Relaxed structures from a DFT study of the reaction AsH3(g) → AsH2* + H* (dissociative adsorption) at the two atoms of one dimer (bare Si and bare Si) on clean Si(001)-2×1, strained by −1.5% in its plane

They can include metastable forms and reference structures, such as a clean host or a free molecule. Learned potentials proposed many of the starting structures, and made any amorphous part.

A slab (H32Si112), relaxed in r2SCAN+rVV10 with the first 64 atoms held:
144
Lattice="15.1441 0 0 0 15.1441 0 0 0 22.5" pbc="T T F"
H 1.893 0.771 6
H 5.679 0.771 6
H 9.465 0.771 6
H 13.251 0.771 6
H 1.893 3.015 6
H 5.679 3.015 6
H 9.465 3.015 6
H 13.251 3.015 6
H 1.893 4.557 6
H 5.679 4.557 6
H 9.465 4.557 6
H 13.251 4.557 6
H 1.893 6.801 6
H 5.679 6.801 6
H 9.465 6.801 6
H 13.251 6.801 6
H 1.893 8.343 6
H 5.679 8.343 6
H 9.465 8.343 6
H 13.251 8.343 6
H 1.893 10.587 6
H 5.679 10.587 6
H 9.465 10.587 6
H 13.251 10.587 6
H 1.893 12.129 6
H 5.679 12.129 6
H 9.465 12.129 6
H 13.251 12.129 6
H 1.893 14.373 6
H 5.679 14.373 6
H 9.465 14.373 6
H 13.251 14.373 6
Si 1.893 1.893 6.98
Si 5.679 1.893 6.98
Si 9.465 1.893 6.98
Si 13.251 1.893 6.98
Si 1.893 5.679 6.98
Si 5.679 5.679 6.98
Si 9.465 5.679 6.98
Si 13.251 5.679 6.98
Si 1.893 9.465 6.98
Si 5.679 9.465 6.98
Si 9.465 9.465 6.98
Si 13.251 9.465 6.98
Si 1.893 13.251 6.98
Si 5.679 13.251 6.98
Si 9.465 13.251 6.98
Si 13.251 13.251 6.98
Si 0 1.893 8.354
Si 3.786 1.893 8.354
Si 7.572 1.893 8.354
Si 11.358 1.893 8.354
Si 0 5.679 8.354
Si 3.786 5.679 8.354
Si 7.572 5.679 8.354
Si 11.358 5.679 8.354
Si 0 9.465 8.354
Si 3.786 9.465 8.354
Si 7.572 9.465 8.354
Si 11.358 9.465 8.354
Si 0 13.251 8.354
Si 3.786 13.251 8.354
Si 7.572 13.251 8.354
Si 11.358 13.251 8.354
Si 3.851 0 9.725
Si 7.555 0 9.726
Si 11.422 0 9.725
Si 15.127 0 9.726
Si 3.803 3.786 9.725
Si 7.508 3.786 9.725
Si 11.375 3.786 9.726
Si 15.08 3.786 9.725
Si 3.851 7.572 9.725
Si 7.555 7.572 9.726
Si 11.423 7.572 9.725
Si 15.127 7.572 9.726
Si 3.803 11.358 9.726
Si 7.507 11.358 9.725
Si 11.375 11.358 9.725
Si 15.08 11.358 9.725
Si 1.922 0 11.001
Si 9.494 -0.001 11.001
Si 1.864 3.786 11.001
Si 9.436 3.785 11.001
Si 1.922 7.572 11.001
Si 9.494 7.571 11.001
Si 1.864 11.358 11.001
Si 9.436 11.357 11.001
Si 5.709 0 11.194
Si 13.281 0 11.194
Si 5.649 3.786 11.194
Si 13.221 3.786 11.194
Si 5.709 7.572 11.194
Si 13.281 7.572 11.194
Si 5.649 11.358 11.194
Si 13.221 11.358 11.194
Si 1.893 1.893 12.346
Si 9.464 1.892 12.347
Si 1.893 5.679 12.346
Si 9.465 5.678 12.346
Si 1.892 9.465 12.347
Si 9.465 9.464 12.347
Si 9.465 13.25 12.346
Si 1.893 13.251 12.346
Si 5.679 1.894 12.613
Si 13.251 1.893 12.613
Si 5.679 5.679 12.614
Si 13.251 5.679 12.614
Si 5.679 9.466 12.613
Si 13.251 9.465 12.613
Si 5.679 13.251 12.614
Si 13.251 13.251 12.614
Si 3.689 1.783 13.889
Si 11.261 1.783 13.89
Si 0.096 2.005 13.89
Si 7.668 2.006 13.891
Si 0.097 5.565 13.89
Si 7.669 5.566 13.89
Si 3.689 5.794 13.89
Si 11.261 5.794 13.89
Si 3.689 9.355 13.889
Si 11.261 9.355 13.889
Si 0.096 9.577 13.89
Si 7.668 9.577 13.89
Si 0.097 13.137 13.89
Si 7.669 13.138 13.889
Si 3.689 13.366 13.89
Si 11.261 13.366 13.89
Si 0.99 -0.001 14.628
Si 8.561 0 14.629
Si 2.796 3.788 14.628
Si 10.367 3.788 14.628
Si 0.989 7.571 14.629
Si 8.562 7.572 14.628
Si 2.795 11.36 14.628
Si 10.368 11.36 14.628
Si 3.204 0.002 15.388
Si 10.775 0.002 15.388
Si 0.582 3.785 15.389
Si 8.154 3.786 15.389
Si 3.203 7.574 15.388
Si 10.776 7.574 15.388
Si 0.582 11.357 15.389
Si 8.153 11.358 15.389

A slab (AsH35Si112), relaxed in r2SCAN+rVV10 with the first 64 atoms held:
148
Lattice="15.1441 0 0 0 15.1441 0 0 0 25" pbc="T T F"
H 1.893 0.771 6
H 5.679 0.771 6
H 9.465 0.771 6
H 13.251 0.771 6
H 1.893 3.015 6
H 5.679 3.015 6
H 9.465 3.015 6
H 13.251 3.015 6
H 1.893 4.557 6
H 5.679 4.557 6
H 9.465 4.557 6
H 13.251 4.557 6
H 1.893 6.801 6
H 5.679 6.801 6
H 9.465 6.801 6
H 13.251 6.801 6
H 1.893 8.343 6
H 5.679 8.343 6
H 9.465 8.343 6
H 13.251 8.343 6
H 1.893 10.587 6
H 5.679 10.587 6
H 9.465 10.587 6
H 13.251 10.587 6
H 1.893 12.129 6
H 5.679 12.129 6
H 9.465 12.129 6
H 13.251 12.129 6
H 1.893 14.373 6
H 5.679 14.373 6
H 9.465 14.373 6
H 13.251 14.373 6
Si 1.893 1.893 6.98
Si 5.679 1.893 6.98
Si 9.465 1.893 6.98
Si 13.251 1.893 6.98
Si 1.893 5.679 6.98
Si 5.679 5.679 6.98
Si 9.465 5.679 6.98
Si 13.251 5.679 6.98
Si 1.893 9.465 6.98
Si 5.679 9.465 6.98
Si 9.465 9.465 6.98
Si 13.251 9.465 6.98
Si 1.893 13.251 6.98
Si 5.679 13.251 6.98
Si 9.465 13.251 6.98
Si 13.251 13.251 6.98
Si 0 1.893 8.354
Si 3.786 1.893 8.354
Si 7.572 1.893 8.354
Si 11.358 1.893 8.354
Si 0 5.679 8.354
Si 3.786 5.679 8.354
Si 7.572 5.679 8.354
Si 11.358 5.679 8.354
Si 0 9.465 8.354
Si 3.786 9.465 8.354
Si 7.572 9.465 8.354
Si 11.358 9.465 8.354
Si 0 13.251 8.354
Si 3.786 13.251 8.354
Si 7.572 13.251 8.354
Si 11.358 13.251 8.354
Si 3.852 -0.001 9.728
Si 7.553 0.002 9.724
Si 11.416 0 9.727
Si 15.126 0 9.726
Si 3.806 3.786 9.727
Si 7.512 3.786 9.727
Si 11.375 3.786 9.725
Si 15.081 3.786 9.725
Si 3.852 7.573 9.728
Si 7.553 7.57 9.724
Si 11.416 7.572 9.727
Si 15.126 7.572 9.726
Si 3.807 11.358 9.726
Si 7.507 11.358 9.722
Si 11.374 11.358 9.724
Si 15.08 11.358 9.723
Si 1.921 -0.001 11.003
Si 9.485 0 11.005
Si 1.865 3.786 11.001
Si 9.441 3.786 11.006
Si 1.921 7.573 11.003
Si 9.485 7.572 11.005
Si 1.866 11.358 10.996
Si 9.435 11.358 10.996
Si 13.278 0 11.191
Si 5.653 3.786 11.196
Si 13.222 3.786 11.192
Si 5.711 7.575 11.197
Si 13.278 7.571 11.191
Si 5.653 11.358 11.196
Si 13.223 11.358 11.188
Si 5.711 15.142 11.197
Si 1.894 1.893 12.348
Si 1.894 5.679 12.348
Si 9.467 5.679 12.35
Si 1.896 9.469 12.347
Si 9.461 9.465 12.338
Si 1.896 13.246 12.346
Si 9.46 13.251 12.336
Si 9.467 1.893 12.351
Si 5.687 1.892 12.615
Si 13.25 1.893 12.611
Si 5.687 5.68 12.616
Si 13.25 5.678 12.611
Si 5.697 9.468 12.618
Si 13.245 9.466 12.607
Si 5.696 13.248 12.619
Si 13.245 13.25 12.608
Si 11.237 9.371 13.849
Si 11.236 13.346 13.847
Si 3.694 1.784 13.888
Si 11.265 1.781 13.894
Si 0.095 2.006 13.889
Si 7.676 2.001 13.898
Si 0.094 5.564 13.89
Si 7.677 5.57 13.898
Si 3.693 5.793 13.889
Si 11.265 5.792 13.893
Si 3.697 9.356 13.887
Si 0.092 9.574 13.88
Si 7.686 9.596 13.902
Si 0.092 13.139 13.881
Si 7.686 13.119 13.901
Si 3.697 13.364 13.888
Si 0.988 0 14.623
Si 2.8 3.788 14.629
Si 10.372 3.786 14.635
Si 0.988 7.57 14.623
Si 8.569 7.582 14.623
Si 2.812 11.36 14.638
Si 8.568 15.133 14.622
Si 10.506 11.359 14.86
Si 3.202 0.001 15.382
Si 0.585 3.784 15.389
Si 8.159 3.786 15.392
Si 3.201 7.575 15.383
Si 10.787 7.59 15.363
Si 0.582 11.357 15.379
Si 8.158 11.357 15.443
Si 10.785 15.125 15.362
H 13.264 11.368 16.737
As 11.762 11.359 16.929
H 11.577 10.192 17.851
H 11.563 12.509 17.869

A slab (AsH35Si112), relaxed in r2SCAN+rVV10 with the first 64 atoms held:
148
Lattice="15.1441 0 0 0 15.1441 0 0 0 25" pbc="T T F"
H 1.893 0.771 6
H 5.679 0.771 6
H 9.465 0.771 6
H 13.251 0.771 6
H 1.893 3.015 6
H 5.679 3.015 6
H 9.465 3.015 6
H 13.251 3.015 6
H 1.893 4.557 6
H 5.679 4.557 6
H 9.465 4.557 6
H 13.251 4.557 6
H 1.893 6.801 6
H 5.679 6.801 6
H 9.465 6.801 6
H 13.251 6.801 6
H 1.893 8.343 6
H 5.679 8.343 6
H 9.465 8.343 6
H 13.251 8.343 6
H 1.893 10.587 6
H 5.679 10.587 6
H 9.465 10.587 6
H 13.251 10.587 6
H 1.893 12.129 6
H 5.679 12.129 6
H 9.465 12.129 6
H 13.251 12.129 6
H 1.893 14.373 6
H 5.679 14.373 6
H 9.465 14.373 6
H 13.251 14.373 6
Si 1.893 1.893 6.98
Si 5.679 1.893 6.98
Si 9.465 1.893 6.98
Si 13.251 1.893 6.98
Si 1.893 5.679 6.98
Si 5.679 5.679 6.98
Si 9.465 5.679 6.98
Si 13.251 5.679 6.98
Si 1.893 9.465 6.98
Si 5.679 9.465 6.98
Si 9.465 9.465 6.98
Si 13.251 9.465 6.98
Si 1.893 13.251 6.98
Si 5.679 13.251 6.98
Si 9.465 13.251 6.98
Si 13.251 13.251 6.98
Si 0 1.893 8.354
Si 3.786 1.893 8.354
Si 7.572 1.893 8.354
Si 11.358 1.893 8.354
Si 0 5.679 8.354
Si 3.786 5.679 8.354
Si 7.572 5.679 8.354
Si 11.358 5.679 8.354
Si 0 9.465 8.354
Si 3.786 9.465 8.354
Si 7.572 9.465 8.354
Si 11.358 9.465 8.354
Si 0 13.251 8.354
Si 3.786 13.251 8.354
Si 7.572 13.251 8.354
Si 11.358 13.251 8.354
Si 3.848 0 9.725
Si 7.555 0 9.726
Si 11.42 0 9.725
Si 15.124 0 9.729
Si 3.813 3.787 9.729
Si 7.514 3.786 9.73
Si 11.372 3.784 9.725
Si 15.085 3.784 9.722
Si 3.851 7.572 9.726
Si 7.541 7.572 9.72
Si 11.411 7.572 9.719
Si 15.13 7.572 9.726
Si 3.813 11.357 9.729
Si 7.513 11.359 9.73
Si 11.372 11.36 9.724
Si 15.085 11.36 9.722
Si 1.92 0 11.004
Si 9.493 0 11.003
Si 1.87 3.786 10.998
Si 9.443 3.785 11.014
Si 1.922 7.572 11.005
Si 9.481 7.572 10.987
Si 1.87 11.359 10.998
Si 9.442 11.358 11.013
Si 5.707 0 11.194
Si 13.275 0 11.2
Si 5.658 3.797 11.206
Si 13.223 3.776 11.182
Si 5.7 7.572 11.201
Si 13.272 7.572 11.179
Si 5.658 11.348 11.205
Si 13.223 11.369 11.182
Si 1.89 1.896 12.347
Si 1.896 5.676 12.347
Si 9.394 5.688 12.334
Si 1.896 9.469 12.347
Si 9.393 9.456 12.334
Si 1.89 13.249 12.346
Si 9.462 1.888 12.356
Si 9.462 13.256 12.355
Si 5.676 1.893 12.612
Si 13.242 1.895 12.62
Si 5.705 5.686 12.633
Si 13.267 5.676 12.587
Si 5.705 9.459 12.633
Si 13.266 9.469 12.587
Si 13.242 13.249 12.621
Si 5.677 13.251 12.612
Si 11.25 5.687 13.812
Si 11.249 9.459 13.812
Si 3.686 1.785 13.89
Si 11.254 1.77 13.908
Si 0.092 2.006 13.889
Si 7.661 1.997 13.897
Si 0.096 5.558 13.887
Si 7.69 5.72 13.926
Si 3.697 5.792 13.887
Si 3.697 9.354 13.886
Si 7.69 9.424 13.926
Si 0.095 9.584 13.886
Si 0.093 13.135 13.889
Si 7.662 13.146 13.896
Si 3.686 13.362 13.89
Si 11.254 13.374 13.907
Si 0.984 -0.001 14.626
Si 8.559 -0.001 14.642
Si 10.291 3.744 14.632
Si 2.798 3.792 14.631
Si 0.981 7.571 14.616
Si 2.798 11.354 14.631
Si 10.289 11.402 14.632
Si 10.325 7.573 14.858
Si 8.094 3.832 15.329
Si 8.092 11.312 15.331
Si 3.197 0.001 15.384
Si 10.776 0 15.412
Si 0.578 3.783 15.394
Si 3.189 7.574 15.376
Si 8.014 7.572 15.391
Si 0.578 11.359 15.394
As 11.431 7.579 17.028
H 12.933 7.585 17.131
H 11.098 6.429 17.931
H 11.09 8.733 17.922

A slab (AsH35Si112), relaxed in r2SCAN+rVV10 with the first 64 atoms held:
148
Lattice="15.1441 0 0 0 15.1441 0 0 0 25" pbc="T T F"
H 1.893 0.771 6
H 5.679 0.771 6
H 9.465 0.771 6
H 13.251 0.771 6
H 1.893 3.015 6
H 5.679 3.015 6
H 9.465 3.015 6
H 13.251 3.015 6
H 1.893 4.557 6
H 5.679 4.557 6
H 9.465 4.557 6
H 13.251 4.557 6
H 1.893 6.801 6
H 5.679 6.801 6
H 9.465 6.801 6
H 13.251 6.801 6
H 1.893 8.343 6
H 5.679 8.343 6
H 9.465 8.343 6
H 13.251 8.343 6
H 1.893 10.587 6
H 5.679 10.587 6
H 9.465 10.587 6
H 13.251 10.587 6
H 1.893 12.129 6
H 5.679 12.129 6
H 9.465 12.129 6
H 13.251 12.129 6
H 1.893 14.373 6
H 5.679 14.373 6
H 9.465 14.373 6
H 13.251 14.373 6
Si 1.893 1.893 6.98
Si 5.679 1.893 6.98
Si 9.465 1.893 6.98
Si 13.251 1.893 6.98
Si 1.893 5.679 6.98
Si 5.679 5.679 6.98
Si 9.465 5.679 6.98
Si 13.251 5.679 6.98
Si 1.893 9.465 6.98
Si 5.679 9.465 6.98
Si 9.465 9.465 6.98
Si 13.251 9.465 6.98
Si 1.893 13.251 6.98
Si 5.679 13.251 6.98
Si 9.465 13.251 6.98
Si 13.251 13.251 6.98
Si 0 1.893 8.354
Si 3.786 1.893 8.354
Si 7.572 1.893 8.354
Si 11.358 1.893 8.354
Si 0 5.679 8.354
Si 3.786 5.679 8.354
Si 7.572 5.679 8.354
Si 11.358 5.679 8.354
Si 0 9.465 8.354
Si 3.786 9.465 8.354
Si 7.572 9.465 8.354
Si 11.358 9.465 8.354
Si 0 13.251 8.354
Si 3.786 13.251 8.354
Si 7.572 13.251 8.354
Si 11.358 13.251 8.354
Si 3.85 0 9.724
Si 7.556 0 9.725
Si 11.419 0 9.727
Si 15.125 0 9.728
Si 3.803 3.786 9.726
Si 7.514 3.787 9.726
Si 11.378 3.784 9.724
Si 15.079 3.786 9.728
Si 3.849 7.572 9.722
Si 7.556 7.572 9.723
Si 11.423 7.572 9.723
Si 15.122 7.572 9.726
Si 3.804 11.358 9.725
Si 7.514 11.358 9.726
Si 11.378 11.36 9.724
Si 15.079 11.358 9.728
Si 1.922 0.001 11.002
Si 9.49 0 11.006
Si 1.865 3.786 11.005
Si 9.446 3.786 11.004
Si 1.919 7.573 10.996
Si 9.495 7.572 10.996
Si 1.865 11.357 11.004
Si 9.445 11.357 11.004
Si 5.708 0 11.19
Si 13.277 0 11.198
Si 5.651 3.786 11.189
Si 13.219 3.788 11.199
Si 5.707 7.573 11.186
Si 13.277 7.572 11.197
Si 5.651 11.358 11.189
Si 13.22 11.356 11.199
Si 9.464 1.894 12.35
Si 1.889 5.685 12.346
Si 9.468 5.679 12.336
Si 1.891 9.461 12.347
Si 9.47 9.465 12.337
Si 1.894 13.252 12.349
Si 9.463 13.25 12.349
Si 1.896 1.893 12.351
Si 5.68 1.893 12.607
Si 13.243 1.894 12.619
Si 5.684 5.68 12.604
Si 13.233 5.682 12.621
Si 5.685 9.464 12.604
Si 13.234 9.463 12.621
Si 5.68 13.252 12.608
Si 13.243 13.25 12.619
Si 7.691 5.585 13.845
Si 7.691 9.559 13.846
Si 3.697 1.782 13.892
Si 11.252 1.785 13.9
Si 0.094 2.002 13.891
Si 7.663 2.005 13.888
Si 0.089 5.569 13.889
Si 3.694 5.791 13.879
Si 11.241 5.809 13.902
Si 11.243 9.335 13.903
Si 3.696 9.356 13.88
Si 0.09 9.575 13.889
Si 0.095 13.14 13.89
Si 7.663 13.138 13.889
Si 3.695 13.366 13.889
Si 11.251 13.358 13.899
Si 0.994 -0.001 14.63
Si 8.551 -0.001 14.633
Si 2.801 3.787 14.623
Si 10.354 3.797 14.623
Si 0.977 7.571 14.64
Si 10.354 11.347 14.623
Si 2.803 11.36 14.623
Si 8.419 7.572 14.859
Si 3.21 0.001 15.39
Si 10.763 -0.001 15.389
Si 0.588 3.786 15.381
Si 8.134 3.804 15.359
Si 3.207 7.573 15.378
Si 10.767 7.572 15.442
Si 8.135 11.34 15.36
Si 0.59 11.357 15.381
H 5.674 7.582 16.768
As 7.178 7.577 16.937
H 7.382 6.419 17.864
H 7.389 8.735 17.864
